Relaxed point defects in NbCuRb2Te4 (Fddd)

Each is one defect in a periodic cell, named by the atoms that it adds and removes. Nearby atoms may have rearranged, and its site needn't be the most stable one. Unless it was free, the lattice is the bulk crystal's, which may come from another functional.

One Te vacancy (Cu6Nb6Rb12Te23, charge +2), relaxed in r2SCAN+rVV10:
47
Lattice="-9.0424 7.3252 0 -9.0424 -7.3252 0 0 7.3252 13.0318" pbc="T T T"
Cu -9.075 -0.04 0.031
Nb -5.969 -0.021 0.027
Nb -12.16 0.051 0.042
Nb -8.858 7.194 0.04
Cu -2.922 0.068 0.091
Te -7.525 -1.558 1.491
Te -10.571 1.491 1.538
Te -4.469 1.526 1.549
Te -10.463 5.758 1.48
Te -13.787 -1.405 1.564
Rb -7.53 3.515 1.843
Rb -10.617 -3.513 1.917
Rb -13.596 3.663 1.885
Rb -9.036 0.005 4.736
Rb -12.058 7.363 4.744
Rb -6.027 7.324 4.824
Te -9.03 9.502 4.889
Te -12.081 2.159 5.011
Te -6.053 2.167 5.018
Te -15.039 5.206 5.032
Te -9.026 5.175 4.955
Te -2.994 5.206 5.016
Cu -1.505 3.632 6.457
Nb -16.569 3.655 6.482
Cu -13.57 3.668 6.519
Nb -10.562 3.684 6.501
Cu -7.531 3.692 6.505
Nb -4.522 3.685 6.51
Te -9.085 -2.198 8.001
Te -15.056 2.153 8.015
Te -9.023 2.193 8.019
Te -3 2.173 8.014
Te -12.087 5.18 8.021
Te -6.05 5.236 7.987
Rb -12.016 0.016 8.311
Rb -6.038 0.019 8.257
Rb -9.075 7.353 8.264
Rb -7.519 3.918 11.056
Rb -13.527 3.552 11.183
Rb -10.576 10.839 11.168
Te -16.647 5.724 11.36
Te -7.543 8.736 11.523
Te -13.737 8.87 11.543
Te -10.644 5.828 11.593
Te -4.338 5.881 11.553
Te -10.3 1.601 11.792
Cu -15.057 7.115 12.788

One Te vacancy (Cu6Nb6Rb12Te23, charge +1, atomic moments summing to 0.8 μB), relaxed in r2SCAN+rVV10:
47
Lattice="-9.0424 7.3252 0 -9.0424 -7.3252 0 0 7.3252 13.0318" pbc="T T T"
Cu -9.068 -0.028 0.033
Nb -5.997 -0.033 0.027
Nb -12.134 0.043 0.057
Cu -2.958 0.072 0.071
Te -7.556 -1.58 1.487
Te -13.693 -1.521 1.525
Te -10.555 1.483 1.568
Te -4.502 1.48 1.578
Te -10.439 5.898 1.574
Rb -7.555 3.566 1.8
Rb -10.578 -3.618 1.857
Rb -13.514 3.745 1.882
Rb -9.026 0.02 4.751
Rb -6.022 7.309 4.789
Rb -12.054 7.359 4.785
Te -9.021 9.491 4.9
Te -12.076 2.158 5.023
Te -6.044 2.197 4.999
Te -15.036 5.212 5.03
Te -9.027 5.172 5.009
Te -2.974 5.194 5.005
Cu -1.496 3.623 6.456
Nb -16.566 3.659 6.485
Cu -13.564 3.67 6.525
Nb -10.554 3.672 6.533
Cu -7.529 3.685 6.528
Nb -4.513 3.692 6.513
Te -9.088 -2.197 7.999
Te -15.058 2.164 8.026
Te -9.009 2.171 8.037
Te -2.993 2.171 8.022
Te -6.033 5.227 8.004
Te -12.091 5.164 8.054
Rb -12.02 0.031 8.328
Rb -6.019 0.03 8.265
Rb -9.051 7.352 8.252
Rb -7.545 3.891 11.083
Rb -13.538 3.579 11.215
Rb -10.587 10.849 11.216
Te -16.569 5.684 11.33
Te -10.63 5.911 11.515
Te -7.545 8.764 11.535
Te -4.382 5.869 11.551
Te -13.761 8.887 11.633
Te -10.451 1.646 11.65
Cu -15.031 7.054 12.818
Nb -9.01 14.504 12.856

One Nb vacancy (Cu6Nb5Rb12Te24, charge -5), relaxed in r2SCAN+rVV10:
47
Lattice="-9.0424 7.3252 0 -9.0424 -7.3252 0 0 7.3252 13.0318" pbc="T T T"
Cu -14.784 0.002 -0.001
Cu -9.038 0 0
Rb -10.405 -4.485 1.495
Te -13.31 -1.551 1.504
Te -7.686 -1.605 1.519
Te -10.387 1.611 1.516
Te -4.766 1.555 1.498
Rb -7.699 4.589 1.513
Rb -13.604 3.636 1.692
Te -10.954 5.965 1.747
Te -16.244 1.273 1.76
Rb -9.035 0.008 4.624
Rb -12.113 7.322 4.758
Rb -5.955 7.338 4.786
Te -12.056 2.189 4.975
Te -6.056 2.211 4.954
Te -15.064 5.163 4.996
Te -9.023 5.208 5.001
Te -2.971 5.152 4.995
Te -9.045 9.48 4.95
Nb -16.619 3.664 6.514
Cu -13.559 3.664 6.515
Nb -10.508 3.663 6.516
Cu -7.547 3.663 6.515
Nb -4.517 3.662 6.513
Cu -1.477 3.662 6.514
Te -9.022 2.122 8.032
Te -15.064 2.162 8.031
Te -2.973 2.173 8.034
Te -9.047 -2.156 8.081
Te -12.056 5.139 8.054
Te -6.051 5.113 8.076
Rb -5.955 -0.01 8.241
Rb -12.112 0.003 8.269
Rb -9.033 7.315 8.403
Te -10.956 1.366 11.279
Rb -13.606 3.693 11.336
Te -16.249 6.055 11.275
Rb -7.699 2.742 11.514
Te -10.386 5.72 11.509
Te -4.765 5.772 11.529
Te -13.309 8.88 11.527
Te -7.69 8.926 11.506
Rb -10.403 11.803 11.533
Nb -11.839 7.326 13.03
Nb -6.231 7.326 13.029
Cu -3.281 7.327 13.029

One Nb vacancy (Cu6Nb5Rb12Te24, charge -4, atomic moments summing to 0.6 μB), relaxed in r2SCAN+rVV10:
47
Lattice="-9.0424 7.3252 0 -9.0424 -7.3252 0 0 7.3252 13.0318" pbc="T T T"
Nb -11.868 0.002 -0.001
Cu -9.039 0 -0.001
Rb -10.417 -4.387 1.514
Te -13.34 -1.557 1.497
Te -7.674 -1.589 1.519
Te -10.4 1.597 1.514
Te -4.74 1.566 1.488
Rb -7.679 4.462 1.529
Te -16.289 1.249 1.732
Rb -13.6 3.637 1.733
Te -10.897 6.005 1.719
Rb -9.036 0.008 4.629
Rb -12.114 7.325 4.761
Rb -5.956 7.333 4.784
Te -12.056 2.189 4.976
Te -6.057 2.21 4.954
Te -15.063 5.163 4.999
Te -9.02 5.203 5.007
Te -2.975 5.152 4.994
Te -9.051 9.485 4.962
Nb -16.613 3.663 6.515
Cu -13.558 3.663 6.515
Nb -10.514 3.664 6.515
Cu -7.542 3.664 6.515
Nb -4.518 3.661 6.514
Cu -1.485 3.663 6.515
Te -9.021 2.125 8.023
Te -15.062 2.162 8.028
Te -2.974 2.172 8.036
Te -9.051 -2.159 8.068
Te -12.057 5.138 8.054
Te -6.054 5.118 8.072
Rb -5.957 -0.006 8.246
Rb -12.113 0 8.267
Rb -9.035 7.318 8.397
Te -10.895 1.322 11.31
Rb -13.599 3.69 11.296
Te -16.295 6.081 11.3
Rb -7.68 2.871 11.503
Te -10.403 5.734 11.511
Te -4.739 5.759 11.535
Te -13.338 8.883 11.53
Te -7.675 8.913 11.51
Rb -10.418 11.706 11.516
Cu -14.827 7.326 13.03
Nb -6.204 7.324 13.028
Cu -3.249 7.325 13.028

One interstitial Te atom (Cu6Nb6Rb12Te25, charge -2), relaxed in r2SCAN+rVV10:
49
Lattice="-9.0424 7.3252 0 -9.0424 -7.3252 0 0 7.3252 13.0318" pbc="T T T"
Nb -11.976 0.002 0.042
Nb -6.018 -0.02 0.02
Cu -8.999 -0.002 0.11
Te -7.242 -5.361 0.851
Te -10.689 5.438 0.945
Te -13.582 -1.463 1.528
Te -4.404 1.427 1.511
Te -7.496 -1.461 1.625
Te -10.496 1.473 1.629
Rb -7.512 3.713 1.713
Rb -10.459 -3.675 1.83
Rb -13.491 3.691 1.979
Te -9.233 7.627 2.77
Rb -6.196 7.367 4.623
Rb -9.055 0.047 4.753
Rb -12.148 7.251 4.836
Te -6.057 2.171 4.936
Te -9.223 4.862 4.852
Te -3.028 5.223 4.97
Te -15.109 5.164 5.08
Te -12.274 2.011 5.178
Te -9.146 9.549 5.367
Nb -4.614 3.759 6.449
Cu -7.628 3.584 6.452
Nb -10.635 3.523 6.575
Cu -13.653 3.684 6.646
Nb -16.665 3.807 6.747
Cu -1.614 3.871 6.686
Te -6.228 5.325 7.82
Te -9.026 2.057 8.038
Te -3.152 2.265 8.037
Te -9.178 -1.867 8.094
Te -12.061 5.161 8.087
Te -15.149 2.332 8.297
Rb -5.984 -0.033 8.375
Rb -12.222 0.074 8.425
Rb -9.157 7.397 8.415
Rb -7.53 3.74 10.89
Rb -10.456 10.981 10.986
Rb -13.507 3.704 11.369
Te -4.614 5.785 11.428
Te -10.591 1.551 11.489
Te -16.479 5.792 11.509
Te -13.389 8.824 11.471
Te -10.43 5.783 11.608
Te -7.565 8.861 11.613
Cu -14.944 7.326 12.902
Cu -3.061 7.277 12.859
Nb -9.006 0.057 13.019

One interstitial Te atom (Cu6Nb6Rb12Te25, charge -1, atomic moments summing to 0.7 μB), relaxed in r2SCAN+rVV10:
49
Lattice="-9.0424 7.3252 0 -9.0424 -7.3252 0 0 7.3252 13.0318" pbc="T T T"
Nb -11.992 0.008 0.04
Nb -6.015 -0.014 0.021
Cu -9.005 0.009 0.095
Te -7.265 -5.359 0.93
Te -10.698 5.464 0.996
Te -13.594 -1.458 1.531
Te -4.397 1.437 1.504
Te -7.503 -1.452 1.616
Te -10.503 1.483 1.615
Rb -7.515 3.697 1.719
Rb -10.482 -3.663 1.822
Rb -13.498 3.688 1.987
Te -9.217 7.542 2.644
Rb -6.18 7.351 4.638
Rb -9.066 0.048 4.74
Rb -12.13 7.292 4.827
Te -6.065 2.18 4.935
Te -9.197 4.894 4.911
Te -3.033 5.222 4.979
Te -15.097 5.191 5.095
Te -12.267 2.026 5.168
Te -9.126 9.56 5.305
Cu -7.617 3.58 6.483
Nb -4.607 3.743 6.457
Nb -10.64 3.528 6.586
Cu -13.648 3.68 6.642
Nb -16.648 3.807 6.717
Cu -1.602 3.846 6.657
Te -6.204 5.306 7.846
Te -9.036 2.05 8.036
Te -9.165 -1.911 8.089
Te -3.134 2.275 8.056
Te -12.067 5.144 8.105
Te -15.155 2.33 8.277
Rb -5.989 -0.023 8.379
Rb -12.223 0.056 8.409
Rb -9.148 7.393 8.41
Rb -7.537 3.736 10.924
Rb -10.469 10.971 11.037
Rb -13.516 3.698 11.368
Te -4.603 5.781 11.444
Te -10.601 1.553 11.462
Te -16.469 5.796 11.503
Te -13.425 8.83 11.477
Te -10.448 5.794 11.603
Te -7.555 8.856 11.596
Cu -14.967 7.347 12.933
Cu -3.053 7.284 12.865
Nb -9.004 0.064 12.957

One interstitial Rb atom (Cu6Nb6Rb13Te24, charge +1), relaxed in r2SCAN+rVV10:
49
Lattice="-9.0424 7.3252 0 -9.0424 -7.3252 0 0 7.3252 13.0318" pbc="T T T"
Nb -12.066 0.083 0.034
Cu -9.036 0.051 0.07
Te -10.613 5.461 0.937
Te -4.431 1.556 1.32
Te -13.589 -1.468 1.514
Te -7.465 -1.452 1.505
Te -16.698 1.387 1.461
Rb -10.465 -3.37 1.605
Te -10.534 1.491 1.615
Rb -13.649 3.609 1.832
Rb -7.518 3.668 1.78
Rb -1.671 0.672 3.047
Rb -8.969 0.012 4.719
Rb -6.026 7.335 4.692
Te -11.933 -2.178 4.942
Te -5.98 2.219 4.896
Te -9.151 5.21 4.933
Te -12.107 2.125 5.043
Te -15.047 5.085 5.049
Te -8.974 9.464 5.359
Rb -12.379 7.169 5.654
Cu -7.523 3.732 6.354
Nb -10.538 3.618 6.516
Nb -4.517 3.749 6.45
Cu -13.538 3.627 6.622
Cu -1.508 3.745 6.644
Nb -16.525 3.74 6.743
Te -8.892 2.151 7.901
Te -6.093 5.288 7.866
Te -9.08 -2.001 8.084
Te -3.093 2.31 8.136
Rb -12.069 0.053 8.21
Te -15.008 2.249 8.255
Te -11.989 4.949 8.26
Rb -5.96 0.025 8.449
Rb -9.038 7.343 8.41
Rb -10.546 10.919 11.012
Rb -7.564 3.719 11.152
Te -10.501 1.465 11.307
Rb -13.48 3.656 11.346
Te -4.596 5.901 11.287
Te -16.39 5.776 11.398
Te -10.525 5.946 11.517
Te -7.615 8.921 11.566
Te -13.613 8.951 11.607
Nb -9.02 -0.12 12.781
Cu -3.015 7.303 12.771
Nb -6.024 7.361 12.923
Cu -15.07 7.321 13.014

One interstitial Cu atom (Cu7Nb6Rb12Te24, charge +1), relaxed in r2SCAN+rVV10:
49
Lattice="-9.0424 7.3252 0 -9.0424 -7.3252 0 0 7.3252 13.0318" pbc="T T T"
Nb -9.016 -7.171 0.004
Nb -5.985 0.059 0.008
Cu -2.988 0.155 0.064
Te -16.427 1.742 1.393
Te -13.576 -1.43 1.53
Te -7.544 -1.427 1.501
Te -10.499 1.592 1.467
Te -4.521 1.615 1.541
Te -10.531 6.133 1.733
Rb -10.563 -3.541 1.767
Rb -7.553 3.716 1.814
Rb -13.429 3.79 1.79
Cu -9.128 7.944 2.803
Rb -9.103 -0.029 4.723
Rb -5.975 7.276 4.739
Te -15.171 5 4.905
Rb -12.297 7.269 4.861
Te -12.082 2.136 4.966
Te -6.169 2.141 5.028
Te -3.034 5.082 4.968
Te -9.049 5.153 5.032
Te -9.201 9.213 5.014
Nb -16.632 3.487 6.436
Cu -1.6 3.541 6.464
Cu -13.625 3.595 6.465
Nb -4.586 3.623 6.512
Nb -10.609 3.652 6.517
Cu -7.585 3.668 6.574
Te -9.107 -2.323 7.947
Te -15.077 2.067 7.98
Te -3.081 2.114 8.044
Te -12.201 5.133 8.003
Te -6.056 5.186 8.027
Te -9.09 2.167 8.061
Rb -12.049 -0.054 8.309
Rb -6.158 -0.04 8.325
Rb -9.12 7.252 8.326
Rb -13.584 3.715 11.242
Rb -7.508 3.831 11.167
Rb -10.525 10.926 11.161
Te -10.556 1.607 11.517
Te -10.547 5.885 11.509
Te -7.499 8.823 11.455
Te -13.628 8.862 11.504
Te -16.621 5.841 11.58
Te -4.37 5.864 11.61
Cu -15.058 7.336 13.021
Nb -12.063 7.399 13.024
Cu -9.024 7.39 12.993

Te in place of one Rb atom (Cu6Nb6Rb11Te25, charge +1), loosely relaxed in r2SCAN+rVV10:
48
Lattice="-9.0424 7.3252 0 -9.0424 -7.3252 0 0 7.3252 13.0318" pbc="T T T"
Nb -9.085 -7.214 0.023
Cu -9.098 0.049 0
Nb -6.067 -0.004 0.002
Cu -3.039 0.013 0
Nb -12.114 0.108 0.033
Cu -15.116 0.12 0.088
Te -7.63 -1.494 1.501
Te -13.648 -1.429 1.546
Te -4.534 1.487 1.531
Te -16.639 1.701 1.518
Rb -10.706 -3.544 1.596
Te -10.538 1.546 1.566
Te -10.548 5.906 1.561
Rb -13.562 3.734 1.792
Rb -7.544 3.667 1.827
Te -8.978 9.435 4.648
Rb -8.977 -0.039 4.744
Rb -12.161 7.108 4.716
Rb -5.928 7.291 4.692
Te -12.018 2.151 5.024
Te -15.18 4.869 5.037
Te -2.832 5.043 5.036
Te -5.998 2.078 5.057
Te -8.96 5.163 5.076
Cu -7.493 3.616 6.544
Nb -4.501 3.649 6.517
Cu -1.471 3.537 6.638
Cu -13.571 3.57 6.605
Nb -10.511 3.639 6.565
Nb -16.577 3.329 6.699
Te -9.52 8.453 7.173
Te -12.059 5.149 8.045
Te -6.005 5.162 7.992
Te -8.975 2.104 8.055
Te -5.833 9.247 8.103
Te -8.935 -2.312 8.162
Rb -6.018 -0.087 8.325
Te -3.093 2.295 8.325
Rb -11.902 -0.135 8.355
Rb -13.628 3.688 11.241
Rb -7.67 3.845 11.151
Rb -10.485 11.003 11.421
Te -10.634 1.549 11.508
Te -4.508 5.823 11.516
Te -10.648 5.996 11.46
Te -7.566 8.788 11.48
Te -16.558 5.945 11.572
Te -13.675 8.979 11.606

Te in place of one Rb atom (Cu6Nb6Rb11Te25, charge -1), loosely relaxed in r2SCAN+rVV10:
48
Lattice="-9.0424 7.3252 0 -9.0424 -7.3252 0 0 7.3252 13.0318" pbc="T T T"
Cu -3 -0.05 0.043
Nb -5.983 -0.087 0.103
Cu -9.02 0.015 0.055
Te -7.594 -1.587 1.541
Te -16.583 1.503 1.487
Te -10.506 1.596 1.489
Te -10.528 5.772 1.523
Rb -10.657 -3.608 1.605
Te -13.594 -1.347 1.569
Te -4.446 1.382 1.658
Rb -7.443 3.643 1.833
Rb -13.572 3.666 1.877
Rb -9.146 -0.126 4.61
Te -0.185 2.542 4.656
Rb -11.937 7.265 4.829
Rb -6.331 7.361 4.892
Te -12.191 2.016 5.008
Te -6.12 1.975 5.006
Te -9.069 4.951 4.959
Te -3.243 5.187 4.954
Te -15.114 5.156 5.094
Cu -13.5 3.668 6.435
Cu -1.678 3.741 6.407
Nb -10.582 3.497 6.512
Cu -7.593 3.486 6.517
Nb -4.628 3.558 6.484
Nb -16.804 3.656 6.575
Te -9.287 -1.985 7.886
Te -2.993 2.061 7.892
Te -9.077 1.99 8.03
Te -12.03 5.071 8.045
Te -8.047 8.568 7.962
Te -6.154 4.993 8.058
Rb -6.01 -0.11 8.34
Rb -12.345 0.031 8.318
Te -14.834 2.808 8.465
Rb -10.433 10.804 10.935
Rb -7.626 3.709 11.192
Te -10.602 1.444 11.501
Te -16.556 5.778 11.508
Te -10.529 5.97 11.473
Te -13.618 8.903 11.502
Rb -13.466 3.701 11.645
Te -4.466 5.755 11.566
Te -7.425 8.837 11.698
Cu -15.089 7.353 12.981
Nb -12.059 7.426 13.022
Nb -9.046 14.614 13.024

Te in place of one Rb atom (Cu6Nb6Rb11Te25, charge -3), relaxed in r2SCAN+rVV10:
48
Lattice="-9.0424 7.3252 0 -9.0424 -7.3252 0 0 7.3252 13.0318" pbc="T T T"
Nb -5.956 -0.068 0.13
Nb -12.101 0.114 0.075
Cu -9.032 0.011 0.206
Te -13.672 -1.504 1.476
Te -16.571 1.482 1.512
Te -10.528 5.785 1.452
Te -7.543 -1.573 1.618
Te -4.355 1.446 1.611
Te -10.533 1.557 1.649
Rb -10.583 -3.568 1.664
Rb -7.476 3.588 1.729
Rb -13.563 3.681 1.779
Rb -9.071 -0.009 4.705
Te -9.034 9.795 4.805
Te -12.106 -2.047 4.874
Te -6.072 2.078 4.909
Te -9.146 4.9 4.855
Rb -6.329 7.29 4.858
Rb -11.821 7.384 4.895
Te -12.273 2.028 5.131
Te -14.918 5.335 5.084
Nb -4.56 3.687 6.343
Cu -7.577 3.553 6.434
Cu -1.547 3.821 6.404
Nb -10.634 3.541 6.535
Nb -16.557 3.802 6.495
Cu -13.629 3.658 6.669
Te -3.003 2.236 7.868
Te -6.104 5.146 7.869
Te -9.114 -2.021 7.965
Te -9.031 2.055 8.001
Te -12.004 5.111 8.112
Te -6.268 9.451 8.06
Rb -12.197 -0.009 8.343
Rb -5.937 0.053 8.323
Te -8.974 7.483 9.013
Rb -7.663 4.056 10.944
Rb -10.408 10.654 10.938
Rb -13.551 3.673 11.273
Te -16.565 5.821 11.446
Te -10.549 1.561 11.514
Te -4.44 5.809 11.492
Te -10.558 6.064 11.548
Te -13.658 8.915 11.501
Te -7.467 8.74 11.684
Nb -9.028 -0.001 12.996
Cu -15.1 7.348 12.976
Cu -2.974 7.316 13.003

Te in place of one Rb atom (Cu6Nb6Rb11Te25, charge -2, atomic moments summing to 0.7 μB), loosely relaxed in r2SCAN+rVV10:
48
Lattice="-9.0424 7.3252 0 -9.0424 -7.3252 0 0 7.3252 13.0318" pbc="T T T"
Cu -2.946 0.022 0.009
Cu -8.988 0.063 0.144
Nb -5.927 -0.025 0.154
Te -13.542 -1.518 1.334
Te -16.495 1.479 1.496
Te -10.48 5.803 1.453
Te -7.551 -1.555 1.576
Te -10.491 1.582 1.606
Rb -10.549 -3.61 1.689
Te -4.338 1.413 1.694
Rb -13.525 3.7 1.808
Rb -7.408 3.66 1.803
Rb -9.104 -0.036 4.69
Rb -6.323 7.286 4.832
Te -9.104 9.708 4.833
Te -6.106 2.039 4.949
Te -9.173 4.921 4.885
Te -3.109 5.238 4.863
Rb -11.893 7.35 4.951
Te -12.273 1.999 5.089
Te -14.983 5.213 5.109
Cu -7.61 3.548 6.44
Nb -4.623 3.695 6.367
Cu -1.608 3.776 6.404
Nb -10.657 3.513 6.522
Nb -16.647 3.727 6.511
Cu -13.656 3.569 6.66
Te -9.169 -2.054 7.95
Te -3.09 2.269 7.919
Te -6.176 5.161 7.887
Te -9.054 2.046 8.001
Te -12.07 5.074 8.073
Te -6.273 9.437 8.089
Rb -12.222 -0.037 8.329
Rb -5.973 0.033 8.303
Te -9.186 7.51 9.109
Rb -7.574 3.902 11.042
Rb -10.392 10.776 11.01
Rb -13.505 3.693 11.22
Te -10.411 6.161 11.344
Te -16.53 5.858 11.415
Te -10.535 1.579 11.534
Te -4.435 5.85 11.529
Te -13.613 8.965 11.45
Te -7.385 8.897 11.787
Cu -15.035 7.365 12.921
Nb -18.028 7.341 12.989
Nb -12.014 7.495 12.996

Te in place of one Cu atom (Cu5Nb6Rb12Te25, charge +1), loosely relaxed in r2SCAN+rVV10:
48
Lattice="-9.0424 7.3252 0 -9.0424 -7.3252 0 0 7.3252 13.0318" pbc="T T T"
Cu -15.078 0.094 0
Nb -6.362 -0.229 0.074
Cu -3.185 -0.146 0.115
Te -9.203 -1.045 0.289
Te -10.46 1.891 1.371
Te -13.46 -1.352 1.455
Te -16.628 1.508 1.52
Te -10.541 5.83 1.581
Te -4.785 1.184 1.664
Rb -7.375 3.777 1.7
Rb -10.822 -3.919 1.946
Rb -13.407 3.594 1.965
Te -7.277 -2.085 2.076
Rb -9.067 0.068 4.608
Rb -6.002 7.315 4.72
Rb -11.93 7.365 4.762
Te -5.935 -1.963 5.03
Te -12.055 2.106 5.001
Te -6.016 2.167 5.017
Te -8.95 5.112 4.962
Te -2.986 5.195 5.017
Te -8.951 9.587 4.967
Cu -13.522 3.694 6.395
Nb -10.515 3.644 6.473
Nb -4.492 3.664 6.524
Cu -1.46 3.7 6.502
Nb -16.522 3.783 6.509
Cu -7.509 3.635 6.55
Te -12.062 5.176 7.932
Te -9.05 -2.057 7.98
Te -9.041 2.096 7.987
Te -2.924 2.143 8
Te -14.983 2.295 8.004
Rb -8.847 7.415 8.042
Te -6.022 5.121 8.082
Rb -5.982 0.061 8.337
Rb -12.112 -0.007 8.398
Te -10.792 6.531 10.9
Rb -7.807 3.6 11.101
Rb -10.432 10.967 11.075
Rb -13.528 3.802 11.25
Te -7.27 8.876 11.375
Te -16.554 5.916 11.494
Te -10.806 1.468 11.63
Te -13.67 9.036 11.557
Te -4.68 5.609 11.704
Nb -0.069 7.331 13.027
Nb -12.029 7.63 13.014

Te in place of one Nb atom (Cu6Nb5Rb12Te25, charge -3), relaxed in r2SCAN+rVV10:
48
Lattice="-9.0424 7.3252 0 -9.0424 -7.3252 0 0 7.3252 13.0318" pbc="T T T"
Nb -11.885 -0.024 0.004
Nb -6.148 0.001 0.019
Cu -3.252 0.124 0.04
Cu -14.859 -0.005 0.113
Te -7.627 -1.56 1.533
Te -13.35 -1.55 1.544
Te -10.4 1.562 1.504
Te -4.726 1.612 1.541
Rb -10.431 -4.069 1.64
Rb -7.653 4.259 1.603
Te -16.375 1.333 1.72
Te -10.988 5.819 1.712
Rb -13.661 3.524 1.763
Rb -9.019 0.019 4.666
Rb -12.073 7.391 4.719
Rb -5.958 7.352 4.701
Te -6.054 2.281 4.946
Te -9.017 9.516 4.948
Te -12.036 2.195 4.98
Te -15.037 5.207 5.027
Te -9.004 5.238 5.038
Te -2.947 5.188 5.066
Cu -1.463 3.639 6.54
Nb -16.582 3.667 6.521
Cu -13.543 3.671 6.507
Nb -10.515 3.68 6.52
Cu -7.521 3.71 6.542
Nb -4.503 3.678 6.541
Te -15.024 2.133 7.997
Te -2.974 2.102 7.999
Te -8.993 2.154 8.019
Te -9.036 -2.198 8.108
Te -12.06 5.14 8.061
Te -6.017 5.106 8.14
Rb -5.993 0.021 8.218
Rb -8.993 7.297 8.316
Rb -12.029 -0.023 8.426
Rb -10.561 10.902 11.224
Te -10.996 1.821 11.346
Rb -13.683 3.751 11.304
Te -16.171 5.95 11.295
Te -10.415 5.783 11.464
Te -13.443 8.773 11.537
Te -7.6 8.835 11.456
Rb -7.594 3.179 11.555
Te -4.621 5.802 11.572
Te -0.666 6.804 12.293
Cu -9.014 7.314 13.011

Te in place of one Nb atom (Cu6Nb5Rb12Te25, charge -2, atomic moments summing to 0.6 μB), relaxed in r2SCAN+rVV10:
48
Lattice="-9.0424 7.3252 0 -9.0424 -7.3252 0 0 7.3252 13.0318" pbc="T T T"
Cu -14.891 -0.052 0.003
Cu -3.193 0.072 0.062
Te -7.6 -1.551 1.514
Te -13.415 -1.517 1.533
Te -16.593 1.204 1.549
Te -10.439 1.533 1.52
Te -4.687 1.582 1.538
Rb -7.626 4.064 1.643
Rb -10.495 -3.86 1.72
Te -11.068 5.653 1.746
Rb -13.784 3.407 1.778
Rb -8.974 0.031 4.675
Rb -5.982 7.329 4.697
Rb -12.057 7.372 4.737
Te -6.006 2.268 4.944
Te -11.982 -2.107 5.035
Te -12.028 2.181 4.981
Te -15.009 5.182 4.998
Te -9.008 5.212 5.027
Te -9.035 9.501 4.962
Nb -16.564 3.666 6.502
Cu -13.532 3.659 6.51
Nb -10.501 3.659 6.519
Cu -7.495 3.704 6.516
Nb -4.478 3.699 6.527
Cu -1.46 3.672 6.508
Te -15.026 2.145 8.011
Te -8.951 2.153 8.014
Te -2.948 2.158 8.016
Te -9.022 -2.179 8.056
Te -12.04 5.128 8.054
Te -6.011 5.144 8.09
Rb -5.955 0.009 8.258
Rb -9.004 7.313 8.318
Rb -12.01 0.037 8.387
Rb -13.647 3.71 11.286
Te -16.243 5.828 11.29
Rb -10.549 11.039 11.302
Te -10.884 1.795 11.448
Rb -7.57 3.369 11.446
Te -10.458 5.811 11.468
Te -4.595 5.855 11.518
Te -13.485 8.818 11.518
Te -7.616 8.847 11.479
Te -0.551 6.906 12.626
Nb -11.935 7.328 13.025
Cu -9.029 7.311 13.021
Nb -6.126 7.343 13.03

Rb in place of one Te atom (Cu6Nb6Rb13Te23, charge +1), loosely relaxed in r2SCAN+rVV10:
48
Lattice="-9.0424 7.3252 0 -9.0424 -7.3252 0 0 7.3252 13.0318" pbc="T T T"
Cu -2.891 0.15 0.071
Nb -12.26 0.179 0.076
Te -7.589 -1.67 1.386
Te -10.526 1.5 1.547
Te -13.934 -1.235 1.564
Te -4.552 1.429 1.576
Rb -7.557 3.614 1.723
Te -10.139 6.336 1.736
Rb -10.883 -3.44 1.76
Rb -12.962 4.169 1.885
Rb -16.124 2.147 2.073
Rb -8.982 -0.055 4.701
Rb -12.135 7.267 4.846
Te -15.058 4.992 4.853
Te -9.11 9.312 4.943
Te -12.071 2.043 4.986
Te -6.056 2.138 5.008
Te -9.017 5.077 5.024
Te -2.965 5.119 5.026
Rb -5.989 7.155 4.99
Nb -16.581 3.536 6.417
Cu -1.516 3.53 6.465
Cu -13.578 3.556 6.456
Nb -10.559 3.568 6.508
Nb -4.507 3.609 6.52
Cu -7.51 3.626 6.564
Te -9.047 -2.251 7.882
Te -15.069 2.099 8.008
Te -9.005 2.094 8.023
Te -12.132 5.06 7.999
Te -12.051 9.391 8.022
Te -5.99 5.14 8.053
Rb -9.078 7.237 8.226
Rb -11.982 -0.017 8.376
Rb -6.012 -0.004 8.407
Rb -7.659 4.025 10.994
Rb -10.585 10.711 11.104
Rb -13.532 3.509 11.205
Te -16.566 5.425 11.216
Te -10.825 6.04 11.465
Te -7.536 8.629 11.454
Te -4.257 5.876 11.57
Te -10.379 1.778 11.666
Te -13.935 9.102 11.815
Nb -18.008 7.083 12.571
Cu -15.414 7.282 12.851
Nb -5.982 7.226 13.013
Cu -9.129 7.267 13.011

Rb in place of one Te atom (Cu6Nb6Rb13Te23, charge +2, atomic moments summing to 0.8 μB), relaxed in r2SCAN+rVV10:
48
Lattice="-9.0424 7.3252 0 -9.0424 -7.3252 0 0 7.3252 13.0318" pbc="T T T"
Nb -5.993 -0.094 0.004
Nb -12.254 0.129 0.077
Cu -2.92 0.226 0.067
Te -7.591 -1.682 1.406
Te -13.844 -1.427 1.532
Te -10.568 1.467 1.566
Te -4.587 1.45 1.597
Rb -7.646 3.603 1.738
Rb -10.793 -3.559 1.819
Te -10.129 6.532 1.76
Rb -12.887 4.279 1.974
Rb -15.911 2.099 2.121
Rb -8.993 -0.058 4.721
Te -15.058 5.008 4.918
Rb -12.138 7.294 4.898
Te -9.083 9.323 4.94
Te -12.107 2.036 4.987
Te -6.074 2.16 4.984
Te -9.057 5.089 4.981
Te -2.955 5.106 5.028
Rb -5.979 7.101 4.999
Nb -16.579 3.525 6.459
Cu -13.584 3.541 6.495
Cu -1.516 3.514 6.479
Nb -10.577 3.566 6.487
Nb -4.513 3.597 6.515
Cu -7.528 3.656 6.527
Te -9.069 -2.29 7.95
Te -9.001 2.109 7.992
Te -12.121 5.051 8.013
Te -5.995 5.132 8.043
Te -12.059 9.374 8.019
Te -6.031 9.385 8.021
Rb -9.075 7.23 8.211
Rb -11.995 -0.035 8.323
Rb -6.041 -0.043 8.281
Rb -7.651 4.054 10.986
Rb -10.603 10.697 11.086
Rb -13.64 3.572 11.181
Te -16.657 5.58 11.269
Te -10.517 1.827 11.523
Te -10.81 6.019 11.469
Te -7.55 8.646 11.48
Te -4.244 5.889 11.598
Te -13.921 9.051 11.76
Nb -9.035 -0.001 12.598
Cu -15.13 7.037 12.689
Cu -9.133 7.259 13.024
